Relaxed surfaces of Ac2TeO2 (I4/mmm)

Miller indices refer to the conventional cell with roughly a = 4.3 Å, c = 13.3 Å. A slab's termination, or an adsorbate's site, needn't be the most stable one. Unless it was free, the lattice is the bulk crystal's, which may come from another functional.

A (103) slab (10 Ac, 10 O and 5 Te atoms), relaxed in r2SCAN:
25
Lattice="4.2578 0 0 -2.1289 9.3437 0 0 0 29.7854" pbc="T T F"
O 2.13 2.427 8.018
Ac 2.129 0.064 8.688
Ac 0.001 3.352 8.74
Te 2.129 6.492 8.724
O 0 1.012 9.468
O 0 8.959 11.044
Te 2.129 3.514 11.743
Ac 0 6.542 11.671
Ac 0 0.507 11.922
O 2.129 7.483 12.577
O 0 6.007 14.116
Ac 0 3.644 14.813
Te 2.129 0.613 14.893
Ac 2.129 6.925 14.972
O 2.129 4.562 15.669
O 0 3.086 17.208
Ac 0 0.718 17.863
Te 0 7.055 18.042
Ac 2.129 4.028 18.114
O 2.129 1.611 18.742
O 0 0.213 20.317
Ac 2.128 7.218 21.045
Ac 2.129 1.161 21.097
Te 0 4.077 21.062
O -0.001 8.142 21.767

A (001) slab (8 Ac, 8 O and 4 Te atoms), relaxed in r2SCAN:
20
Lattice="6.0215 0 0 0 6.0215 0 0 0 29.4404" pbc="T T F"
Te 0 0 8.268
Ac 3.011 0 10.057
Ac 0 3.011 10.057
O 1.544 1.544 11.315
O 4.478 1.544 11.315
O 1.544 4.478 11.315
O 4.478 4.478 11.315
Ac 0 0 12.496
Ac 3.011 3.011 12.648
Te 3.011 0 14.72
Te 0 3.011 14.72
Ac 0 0 16.792
Ac 3.011 3.011 16.945
O 1.467 1.467 18.126
O 4.555 1.467 18.126
O 1.467 4.555 18.126
O 4.555 4.555 18.126
Ac 3.011 0 19.383
Ac 0 3.011 19.383
Te 3.011 3.011 21.172

A (215) slab (14 Ac, 14 O and 7 Te atoms), relaxed in r2SCAN:
35
Lattice="9.5208 0 0 -4.7604 8.3172 0 0 0 26.0644" pbc="T T F"
O 2.821 6.114 8.066
Ac 4.513 4.579 8.194
Te 2.023 2.219 8.419
O 5.51 6.498 8.841
Ac 3.881 8.23 8.855
Ac 0.97 5.605 9.521
Te 7.468 3.217 9.72
O -0.791 7.103 9.682
O 1.964 7.724 10.313
Ac 4.729 0.922 10.408
Ac -2.786 6.657 10.907
O 4.775 8.27 11.071
Te 3.786 4.407 11.504
O 2.852 0.474 11.889
Ac 0.983 2.069 11.889
Ac 2.886 7.768 12.602
O 5.71 0.994 12.679
Te 0 5.449 13.032
O 8.572 1.587 13.385
Ac 6.635 3.131 13.462
Ac 3.777 0.513 14.175
O 1.908 2.108 14.175
Te 5.735 6.491 14.561
O 4.746 2.629 14.993
Ac 2.786 4.241 15.158
Ac 0.031 1.66 15.656
O 7.557 3.175 15.752
Te 2.053 7.682 16.344
O 0.791 3.795 16.382
Ac -0.97 5.293 16.544
Ac 5.639 2.669 17.209
O 4.011 4.401 17.223
Te 2.737 0.362 17.646
Ac 5.008 6.319 17.87
O 6.7 4.784 17.999

A (102) slab (12 Ac, 12 O and 6 Te atoms), relaxed in r2SCAN:
30
Lattice="4.2578 0 0 0 16.0803 0 0 0 26.1676" pbc="T T F"
Ac 0 7.172 8.023
O 2.129 8.164 8.429
Te 2.129 4.506 8.589
O 2.129 0.537 8.697
Ac 0 1.582 9.244
Ac 2.129 14.452 9.822
O 0 7.477 10.321
Te 0 11.61 10.356
O 0 15.533 10.405
Ac 2.129 8.63 10.842
Ac 0 5.28 11.569
Te 2.129 2.375 12.195
O 2.129 6.443 12.151
O 2.129 14.481 12.207
Ac 0 15.566 12.92
Ac 2.129 12.233 13.247
O 0 5.276 14.017
Te 0 9.344 13.973
O 0 13.319 13.96
Ac 2.129 6.439 14.599
Ac 0 3.089 15.326
Te 2.129 0.11 15.812
O 2.129 4.242 15.846
O 2.129 12.266 15.763
Ac 0 13.347 16.346
Ac 2.129 10.137 16.923
O 0 11.182 17.47
Te 0 7.213 17.579
O 0 3.555 17.739
Ac 2.129 4.547 18.144

A (102) slab (24 Ac, 24 O and 12 Te atoms), relaxed in r2SCAN with the first 26 atoms held:
60
Lattice="8.5156 0 0 0 16.0803 0 0 0 26.6353" pbc="T T F"
O 0 1.765 11.512
O 4.258 1.765 11.512
O 0 9.805 11.512
O 4.258 9.805 11.512
Te 0 13.826 11.512
Te 4.258 13.826 11.512
Ac 2.129 10.877 12.181
Ac 6.387 10.877 12.181
Ac 0 7.606 12.649
Ac 4.258 7.606 12.649
O 2.129 0.638 13.318
O 6.387 0.638 13.318
Te 2.129 4.658 13.318
Te 6.387 4.658 13.318
O 2.129 8.678 13.318
O 6.387 8.678 13.318
Ac 0 1.71 13.987
Ac 4.258 1.71 13.987
Ac 2.129 14.519 14.454
Ac 6.387 14.519 14.454
O 0 7.551 15.124
O 4.258 7.551 15.124
Te 0 11.571 15.124
Te 4.258 11.571 15.124
O 0 15.591 15.124
O 4.258 15.591 15.124
O 0 11.82 8.01
O 4.258 12.033 8.056
Te 0 15.759 8.054
Ac 2.033 12.925 8.584
Ac 6.482 12.925 8.584
Ac 0 9.645 9.133
Ac 4.258 9.763 9.116
Te 2.144 6.961 9.725
Te 6.372 6.961 9.725
O 2.12 10.808 9.709
O 6.395 10.808 9.709
O 2.14 2.981 9.882
O 6.376 2.981 9.882
Ac 0 3.968 10.311
Ac 4.258 3.977 10.418
Ac 2.08 0.772 10.818
Ac 6.435 0.772 10.818
Ac 2.08 8.544 15.817
Ac 6.435 8.544 15.817
Ac 4.258 5.339 16.217
Ac 0 5.348 16.324
O 2.14 6.335 16.753
O 6.376 6.335 16.753
Te 2.144 2.355 16.91
Te 6.372 2.355 16.91
O 2.12 14.589 16.927
O 6.395 14.589 16.927
Ac 4.258 15.633 17.519
Ac 0 15.751 17.502
Ac 2.033 12.471 18.052
Ac 6.482 12.471 18.052
Te 0 9.637 18.581
O 4.258 13.363 18.579
O 0 13.576 18.626

A (105) slab (24 Ac, 24 O and 12 Te atoms), relaxed in r2SCAN:
60
Lattice="8.5156 0 0 -2.1289 12.642 0 0 0 29.5822" pbc="T T F"
Te 0.002 0.443 7.972
O 2.109 5.493 8.643
O 6.41 5.49 8.645
Ac 2.037 3.099 8.709
Ac 6.48 3.097 8.71
O 4.258 3.624 9.572
Ac 4.26 6.164 9.568
Ac 0.002 6.261 9.606
O 0.002 3.79 9.758
Te 6.378 9.029 10.335
Te 2.133 9.12 10.256
O 2.143 1.859 10.775
O 6.374 1.857 10.774
Ac -0.068 11.919 10.806
Ac 4.325 11.917 10.808
O 4.257 0.019 11.786
O 0 0.027 11.931
Ac -0.001 2.478 11.896
Ac 4.259 2.482 11.86
Te 6.372 5.429 12.482
Te 2.142 5.466 12.456
Ac -0.002 8.439 13.145
Ac 4.259 8.423 13.145
O -0.013 10.922 13.054
O 4.27 10.918 13.054
Ac 2.13 11.571 14.064
Ac 6.384 11.559 14.147
O 2.129 9.135 14.224
O 6.386 9.123 14.241
Te 2.137 1.9 14.785
Te 6.378 1.874 14.797
O 0.001 7.293 15.341
Ac 0.002 4.857 15.436
O 4.257 7.28 15.359
Ac 4.257 4.845 15.518
Ac 2.128 7.993 16.437
Ac 6.389 7.977 16.437
O 2.117 5.498 16.528
O 6.4 5.494 16.528
Te 4.245 10.949 17.126
Te 0.015 10.986 17.1
Ac 0.001 1.295 17.687
Ac 4.257 1.292 17.723
O 0 3.747 17.651
O 4.258 3.755 17.796
O 2.142 1.917 18.808
O 6.373 1.915 18.807
Ac 2.062 4.499 18.774
Ac 6.455 4.497 18.777
Te 0.009 7.387 19.247
Te 4.254 7.296 19.326
O 6.385 12.626 19.824
O 4.257 0.15 20.01
Ac 6.385 10.155 19.977
Ac 2.127 10.251 20.014
Ac 2.035 0.677 20.873
Ac 6.478 0.675 20.873
O -0.023 10.925 20.938
O 4.277 10.923 20.94
Te -0.002 3.331 21.61

A (101) slab (16 Ac, 16 O and 8 Te atoms), relaxed in r2SCAN:
40
Lattice="7.4552 0 0 2.4317 8.161 0 0 0 32.0576" pbc="T T F"
Te 7.31 0.011 8.195
O 5.069 5.12 9.017
O 3.71 1.137 9.073
Ac 6.588 6.991 9.212
Ac 5.39 2.758 9.343
Ac 3.261 5.749 10.527
Ac 1.921 1.583 10.593
O 3.684 3.334 10.945
O 4.989 7.409 10.985
Te 7.536 4.468 11.642
Te 6.181 0.416 12.136
O 2.499 1.461 13.01
O 3.749 5.569 12.976
Ac 4.252 3.173 13.343
Ac 5.514 7.252 13.385
Ac 1.98 6.089 14.613
Ac 0.745 1.986 14.652
O 2.502 3.701 14.996
O 3.733 7.772 15.034
Te 6.283 4.787 15.884
Te 4.98 0.742 16.173
O 2.507 5.918 17.024
O 1.305 1.828 17.061
Ac 3.062 3.543 17.406
Ac 4.259 7.601 17.444
Ac 7.011 2.357 18.715
Ac 8.18 6.439 18.672
O 1.308 4.069 19.048
O 2.49 8.122 19.082
Te 5.082 5.114 19.922
Te 3.727 1.062 20.416
O 7.579 2.196 21.113
O 8.705 6.282 21.073
Ac 1.887 3.947 21.464
Ac 2.979 7.941 21.53
Ac 5.873 2.772 22.715
Ac 7.106 6.699 22.846
O 6.194 0.409 23.041
O 7.553 4.393 22.985
Te 3.953 5.519 23.862

A (112) slab (12 Ac, 12 O and 6 Te atoms), relaxed in r2SCAN:
30
Lattice="6.0215 0 0 0 7.4552 0 0 0 31.3053" pbc="T T F"
Ac 0 4.312 8.266
Te 3.011 6.251 8.662
O 1.375 2.666 8.901
O 4.647 2.666 8.901
Ac 0 0.826 9.64
Ac 3.011 3.058 10.603
O 1.495 1.28 11.524
O 4.527 1.28 11.524
Te 0 5.06 11.532
Ac 3.011 6.988 12.366
Ac 0 1.833 13.409
O 1.506 0.072 14.272
O 4.515 0.072 14.272
Te 3.011 3.812 14.267
Ac 0 5.772 15.158
Ac 3.011 0.627 16.147
Te 0 2.587 17.038
O 1.505 6.327 17.033
O 4.517 6.327 17.033
Ac 3.011 4.567 17.897
Ac 0 6.867 18.939
Te 3.011 1.339 19.773
O 1.516 5.119 19.781
O 4.505 5.119 19.781
Ac 0 3.342 20.702
Ac 3.011 5.573 21.665
O 1.636 3.734 22.405
O 4.386 3.734 22.405
Te 0 0.149 22.644
Ac 3.011 2.087 23.039

A (101) slab (8 Ac, 8 O and 4 Te atoms), relaxed in r2SCAN:
20
Lattice="4.2578 0 0 -2.1289 7.1447 0 0 0 30.7783" pbc="T T F"
Ac 2.129 1.024 8.12
O 0 2.076 8.271
Te 2.129 5.721 9.297
O 2.129 1.839 10.283
Ac 0 3.085 10.534
Ac 2.129 0.044 12.025
O 0 1.305 12.32
Te 2.129 4.556 13.336
O 2.129 0.7 14.381
Ac 0 1.928 14.707
Ac 0 6.018 16.072
O 0 0.101 16.398
Te 2.129 3.39 17.442
O 0 6.641 18.458
Ac 0 0.757 18.753
Ac 0 4.861 20.245
O 2.129 6.107 20.495
Te 2.129 2.225 21.481
O 0 5.87 22.507
Ac 2.129 6.922 22.658

A (113) slab (36 Ac, 36 O and 18 Te atoms), relaxed in r2SCAN:
90
Lattice="12.0429 0 0 3.0107 16.3597 0 0 0 27.0963" pbc="T T F"
Te 3.012 16.282 8.06
Ac 3.041 5.441 8.32
Ac 9 5.42 8.295
O 4.368 3.629 8.569
O 7.674 3.617 8.562
O 1.612 3.761 8.708
O 10.429 3.752 8.702
Te 6.022 7.289 9.011
Ac 2.851 1.748 9.081
Ac 9.192 1.736 9.083
Te 12.044 7.325 9.064
Ac 9.028 12.814 9.538
Ac 3.015 12.984 9.482
O 7.651 11.095 9.935
O 10.409 11.101 9.932
O 4.395 11.213 9.919
O 13.673 11.219 9.917
Ac 6.022 3.781 10.316
Ac 3.008 9.287 10.327
Ac 9.035 9.165 10.375
Te 6.21 14.716 10.359
Te 11.853 14.716 10.359
Ac 12.041 3.934 10.451
O 4.504 1.909 10.977
O 7.539 1.906 10.976
O 1.509 2.005 11.048
O 10.533 2.004 11.048
Ac 12.044 0.135 11.552
Ac 6.021 0.103 11.691
Te 3.063 5.683 11.66
Te 8.977 5.672 11.657
Ac 6.018 11.25 11.666
Ac 12.046 11.26 11.66
O 7.527 9.324 12.304
O 10.528 9.342 12.302
O 4.508 9.356 12.281
O 13.566 9.373 12.279
Ac 6.008 7.475 12.836
Ac 12.057 7.502 12.832
Te 3.011 13.132 12.909
Ac 3.025 2.226 12.965
Ac 9.018 2.225 12.964
Te 9.032 13.015 12.976
O 1.517 0.348 13.513
O 10.526 0.347 13.513
O 4.504 0.352 13.583
O 7.538 0.353 13.583
Te 12.044 4.044 14.121
Ac 6.007 14.833 14.132
Ac 12.057 14.835 14.132
Te 6.021 3.928 14.188
Ac 3.024 9.585 14.26
Ac 9.019 9.558 14.265
O 1.506 7.735 14.792
O 4.524 7.703 14.815
O 7.509 7.686 14.817
O 10.547 7.717 14.794
Ac 12.044 0.597 15.406
Ac 3.014 5.809 15.431
Ac 9.029 5.8 15.436
Te 5.969 11.377 15.436
Te 12.098 11.388 15.439
Ac 6.02 0.565 15.545
O 7.523 15.054 16.049
O 10.543 15.056 16.049
O 4.528 15.151 16.119
O 13.536 15.153 16.12
Ac 9.034 13.126 16.646
Te 2.823 2.344 16.738
Te 9.222 2.344 16.738
Ac 12.041 7.895 16.721
Ac 6.024 7.773 16.769
Ac 3.01 13.279 16.78
O 4.637 5.847 17.177
O 7.402 5.841 17.18
O 1.381 5.965 17.161
O 10.666 5.959 17.164
Ac 6.017 4.075 17.614
Ac 12.047 4.245 17.558
Te 9.031 9.735 18.032
Ac 6.181 15.312 18.015
Ac 11.883 15.323 18.014
Te 3.01 9.771 18.085
O 7.42 13.298 18.388
O 10.646 13.307 18.394
O 4.665 13.431 18.527
O 13.401 13.442 18.534
Ac 5.992 11.619 18.777
Ac 12.075 11.64 18.802
Te 6.02 0.777 19.037

A (217) slab (32 Ac, 32 O and 16 Te atoms), relaxed in r2SCAN:
80
Lattice="9.5832 0 0 -1.8917 18.9473 0 0 0 26.6951" pbc="T T F"
Te 0.104 0.043 8.103
O 4.766 3.323 8.315
O 3.868 12.936 8.399
Ac 3.391 1.457 8.692
Ac 7.104 2.444 8.744
Ac 2.609 11.038 8.684
Ac 6.155 12.182 8.812
O 4.737 10.265 8.923
O 5.536 0.699 9.065
Te -0.1 13.135 9.093
Te 0.948 4.002 9.328
O 5.834 7.112 9.593
Ac 4.435 5.188 9.736
O 4.87 16.576 9.777
Ac 3.484 14.765 9.93
Ac 8.11 6.448 10.086
Ac 7.206 16.124 10.082
O 6.712 4.426 10.228
Te 1.77 8.085 10.349
O 5.791 13.954 10.326
Te 1.041 17.235 10.769
Ac 5.324 9.02 10.94
O 6.696 11.177 10.915
O 7.597 1.683 10.969
Ac 4.356 18.524 11.064
Ac 0.35 0.992 11.43
O 7.669 8.409 11.544
Ac -0.584 10.481 11.472
O 6.721 17.864 11.68
Te 3.77 2.327 11.982
Te 2.858 11.827 11.978
O 8.533 5.648 12.294
O 7.672 15.097 12.363
Ac 7.181 3.549 12.519
Ac 6.284 13.079 12.562
Ac 1.288 4.887 12.78
Ac 0.386 14.403 12.849
O -0.103 2.879 13
O -0.999 12.333 13.02
Te 4.635 6.29 13.193
Te 3.878 15.609 13.502
O 0.924 0.073 13.695
O -0.071 9.567 13.675
Ac 8.127 7.496 13.847
Ac 7.225 17.012 13.915
Ac 2.229 8.821 14.133
Ac 1.331 18.351 14.176
O 0.841 6.802 14.332
O -0.021 16.252 14.401
Te 6.634 0.626 14.714
Te 5.655 10.073 14.717
O 1.792 4.035 15.015
Ac -0.486 11.419 15.223
O 0.844 13.491 15.151
Ac 0.472 1.96 15.265
Ac 4.157 3.375 15.631
O 2.808 1.27 15.726
O 1.817 10.723 15.781
Ac 3.189 12.88 15.755
Te 7.472 4.665 15.926
Te 6.743 13.815 16.347
O 2.722 7.946 16.37
O 1.801 17.474 16.467
Ac 1.307 5.776 16.614
Ac 0.403 15.452 16.609
Ac 5.029 7.135 16.765
O 3.643 5.324 16.918
Ac 4.078 16.712 16.959
O 2.679 14.787 17.102
Te 7.565 17.898 17.367
O 4.869 2.254 17.63
Te 8.613 8.765 17.602
O 3.775 11.635 17.772
Ac 2.357 9.717 17.883
Ac 3.301 0.508 17.951
Ac 7.013 1.496 18.003
Ac 5.903 10.862 18.011
O 4.644 8.964 18.296
O 3.747 18.576 18.381
Te 0.717 2.909 18.592

A (116) slab (12 Ac, 12 O and 6 Te atoms), relaxed in r2SCAN:
30
Lattice="6.0215 0 0 0 11.3179 0 0 0 25.0736" pbc="T T F"
Te 0 1.857 8.011
Ac 0 5.457 7.978
O 1.386 7.427 8.138
O 4.635 7.427 8.138
Ac 0 9.241 8.372
Ac 3.011 2.888 9.69
O 1.522 4.945 9.74
O 4.5 4.945 9.74
Ac 3.011 6.967 9.864
Te 3.011 10.571 9.901
Ac 0 0.609 11.517
O 1.518 2.556 11.625
O 4.504 2.556 11.625
Te 0 8.216 11.647
Ac 0 4.49 11.689
O 1.493 0.163 13.448
O 4.528 0.163 13.448
Te 3.011 5.821 13.427
Ac 3.011 9.547 13.385
Ac 3.011 2.11 13.557
Te 0 3.466 15.172
Ac 0 7.07 15.21
O 1.489 9.092 15.334
O 4.533 9.092 15.334
Ac 0 11.149 15.384
Ac 3.011 4.796 16.702
O 1.624 6.609 16.936
O 4.397 6.609 16.936
Te 3.011 0.862 17.063
Ac 3.011 8.579 17.095

A (110) slab (20 Ac, 20 O and 10 Te atoms), relaxed in r2SCAN:
50
Lattice="6.0215 0 0 0 13.6404 0 0 0 30.8536" pbc="T T F"
Te 0 0 7.67
Ac 3.011 2.081 8.177
Ac 3.011 11.559 8.177
O 1.633 3.264 9.453
O 4.388 3.264 9.453
O 1.633 10.376 9.453
O 4.388 10.376 9.453
Te 3.011 0 10.813
Ac 0 2.209 10.862
Ac 3.011 4.653 10.925
Te 0 6.82 10.922
Ac 3.011 8.987 10.925
Ac 0 11.431 10.862
O 1.517 3.424 12.424
O 4.505 3.424 12.424
O 1.517 10.216 12.424
O 4.505 10.216 12.424
Te 0 0 13.846
Ac 3.011 2.157 13.935
Ac 0 4.689 13.913
Ac 0 8.952 13.913
Ac 3.011 11.483 13.935
Te 3.011 6.82 13.964
O 1.512 3.41 15.427
O 4.51 3.41 15.427
O 1.512 10.23 15.427
O 4.51 10.23 15.427
Te 3.011 0 16.89
Ac 0 2.131 16.941
Ac 3.011 4.663 16.918
Ac 3.011 8.977 16.918
Ac 0 11.509 16.941
Te 0 6.82 17.007
O 1.517 3.396 18.43
O 4.505 3.396 18.43
O 1.517 10.245 18.43
O 4.505 10.245 18.43
Te 0 0 19.932
Ac 3.011 2.167 19.928
Ac 3.011 11.473 19.928
Ac 0 4.611 19.991
Te 3.011 6.82 20.041
Ac 0 9.029 19.991
O 1.633 3.556 21.401
O 4.388 3.556 21.401
O 1.633 10.084 21.401
O 4.388 10.084 21.401
Ac 3.011 4.739 22.676
Ac 3.011 8.901 22.676
Te 0 6.82 23.183
